Relaxed surfaces of ScIr4In4 (R-3m)

Miller indices refer to the conventional cell with roughly a = 4.5 Å, c = 27.6 Å. A slab's termination, or an adsorbate's site, needn't be the most stable one. Unless it was free, the lattice is the bulk crystal's, which may come from another functional.

A (0001) slab (4 In, 4 Ir and 1 Sc atoms), relaxed in RPBE:
9
Lattice="4.5968 0 0 -2.2984 3.9809 0 0 0 22.5576" pbc="T T F"
In 0 0 7.454
Ir 0 2.654 8.522
In 2.298 1.327 9.328
Ir 0 0 10.383
Sc 0 2.654 11.279
Ir 2.298 1.327 12.175
In 0 0 13.23
Ir 0 2.654 14.036
In 2.298 1.327 15.103

A (0001) slab with H added as an adsorbate (1 H, 12 In, 12 Ir and 3 Sc atoms), relaxed in RPBE with the first 15 atoms held:
28
Lattice="0 7.9618 0 -6.8952 3.9809 0 0 0 22.5576" pbc="T T F"
In 0 0 6.204
In -2.298 3.981 6.204
In -4.597 7.962 6.204
Ir -4.597 2.654 7.272
Ir 0 2.654 7.272
Ir -2.298 6.635 7.272
In -2.298 1.327 8.078
In -4.597 5.308 8.078
In 0 5.308 8.078
Ir 0 0 9.133
Ir -2.298 3.981 9.133
Ir -4.597 7.962 9.133
Sc -4.597 2.654 10.029
Sc 0 2.654 10.029
Sc -2.298 6.635 10.029
Ir -2.318 1.338 10.94
Ir -4.593 5.302 10.931
Ir -6.888 9.288 10.93
In -6.859 3.959 11.976
In -2.297 3.967 11.97
In -4.583 7.969 11.972
Ir -6.87 6.614 12.799
Ir -2.267 6.624 12.799
Ir -4.53 2.619 12.954
In -0.054 5.238 13.84
In -4.563 5.389 13.842
In -2.23 1.288 13.865
H -5.124 10.906 14.446

A (0001) slab with CH3 added as an adsorbate (1 C, 3 H, 12 In, 12 Ir and 3 Sc atoms), relaxed in RPBE with the first 15 atoms held:
31
Lattice="0 7.9618 0 -6.8952 3.9809 0 0 0 22.5576" pbc="T T F"
In 0 0 6.204
In -2.298 3.981 6.204
In -4.597 7.962 6.204
Ir -4.597 2.654 7.272
Ir 0 2.654 7.272
Ir -2.298 6.635 7.272
In -2.298 1.327 8.078
In -4.597 5.308 8.078
In 0 5.308 8.078
Ir 0 0 9.133
Ir -2.298 3.981 9.133
Ir -4.597 7.962 9.133
Sc -4.597 2.654 10.029
Sc 0 2.654 10.029
Sc -2.298 6.635 10.029
Ir -4.597 5.308 10.914
Ir 0 5.308 10.914
Ir -2.298 1.327 11.053
In 0.001 0 11.989
In -2.298 3.982 11.989
In -4.597 7.961 11.989
Ir -4.606 2.659 12.73
Ir -6.886 6.64 12.73
Ir -2.298 6.624 12.73
In -4.597 5.308 13.826
In 0 5.308 13.826
In -2.298 1.327 13.948
C -2.298 1.327 16.157
H -2.242 2.364 16.508
H -1.428 8.722 16.508
H -3.225 8.819 16.508

A (0001) slab with CH3 added as an adsorbate (1 C, 3 H, 12 In, 12 Ir and 3 Sc atoms), relaxed in RPBE with the first 15 atoms held:
31
Lattice="0 7.9618 0 -6.8952 3.9809 0 0 0 22.5576" pbc="T T F"
In 0 0 6.204
In -2.298 3.981 6.204
In -4.597 7.962 6.204
Ir -4.597 2.654 7.272
Ir 0 2.654 7.272
Ir -2.298 6.635 7.272
In -2.298 1.327 8.078
In -4.597 5.308 8.078
In 0 5.308 8.078
Ir 0 0 9.133
Ir -2.298 3.981 9.133
Ir -4.597 7.962 9.133
Sc -4.597 2.654 10.029
Sc 0 2.654 10.029
Sc -2.298 6.635 10.029
Ir -2.3 1.328 10.929
Ir -4.596 5.306 10.926
Ir -6.894 9.289 10.926
In -6.827 3.941 11.983
In -2.369 3.941 11.983
In -4.598 8.043 11.983
Ir -0.002 2.652 12.779
Ir -2.298 6.637 12.779
Ir -4.597 2.654 13.302
In -2.153 1.243 13.831
In -0.149 5.222 13.827
In -4.597 5.48 13.827
C -4.601 2.656 15.468
H -5.488 3.168 15.87
H -3.715 3.168 15.871
H -4.601 9.595 15.871

A (0001) slab (12 In, 12 Ir and 3 Sc atoms), relaxed in RPBE with the first 15 atoms held:
27
Lattice="0 7.9618 0 -6.8952 3.9809 0 0 0 22.5576" pbc="T T F"
In 0 0 6.204
In -2.298 3.981 6.204
In -4.597 7.962 6.204
Ir -4.597 2.654 7.272
Ir 0 2.654 7.272
Ir -2.298 6.635 7.272
In -2.298 1.327 8.078
In -4.597 5.308 8.078
In 0 5.308 8.078
Ir 0 0 9.133
Ir -2.298 3.981 9.133
Ir -4.597 7.962 9.133
Sc -4.597 2.654 10.029
Sc 0 2.654 10.029
Sc -2.298 6.635 10.029
Ir -2.298 1.327 10.929
Ir -4.597 5.308 10.929
Ir -0.001 5.308 10.929
In 0 0 11.98
In -2.299 3.981 11.98
In -4.597 7.963 11.98
Ir -4.597 2.654 12.789
Ir 0 2.654 12.787
Ir -2.299 6.635 12.787
In -2.297 1.326 13.86
In -4.597 5.31 13.86
In -0.002 5.307 13.86
